Relaxed crystal structures

AgIrTe4 (P2/m), relaxed in r2SCAN:
{"group": "P2/m", "cell": {"a": 5.346, "b": 4.072, "c": 7.545, "beta": 91.83}, "sites": [["Ag", "1a", 0, 0, 0], ["Ir", "1f", 0, 0.5, 0.5], ["Te", "2m", 0.2785, 0, 0.3855], ["Te", "2n", 0.223, 0.5, 0.8196]]}

AgIrTe4 (P21/c), relaxed in r2SCAN:
{"group": "P2_1/c", "cell": {"a": 6.869, "b": 6.681, "c": 6.686, "beta": 92.16}, "sites": [["Ag", "2a", 0, 0, 0], ["Ir", "2d", 0.5, 0, 0.5], ["Te", "4e", 0.3932, 0.3627, 0.3596], ["Te", "4e", 0.137, 0.6093, 0.8884]]}

Ag3TiTe4 (P-43m), relaxed in r2SCAN:
{"group": "P-43m", "cell": {"a": 6.463}, "sites": [["Ag", "3c", 0, 0.5, 0.5], ["Ti", "1b", 0.5, 0.5, 0.5], ["Te", "4e", 0.262, 0.262, 0.262]]}

AgAuTe4 (P2/c), relaxed in r2SCAN:
{"group": "P2/c", "cell": {"a": 9.005, "b": 4.605, "c": 10.259, "beta": 123.94}, "sites": [["Ag", "2e", 0, 0.0197, 0.25], ["Au", "2b", 0.5, 0.5, 0], ["Te", "4g", 0.2063, 0.4608, 0.2067], ["Te", "4g", 0.3057, 0.1091, 0.043]]}
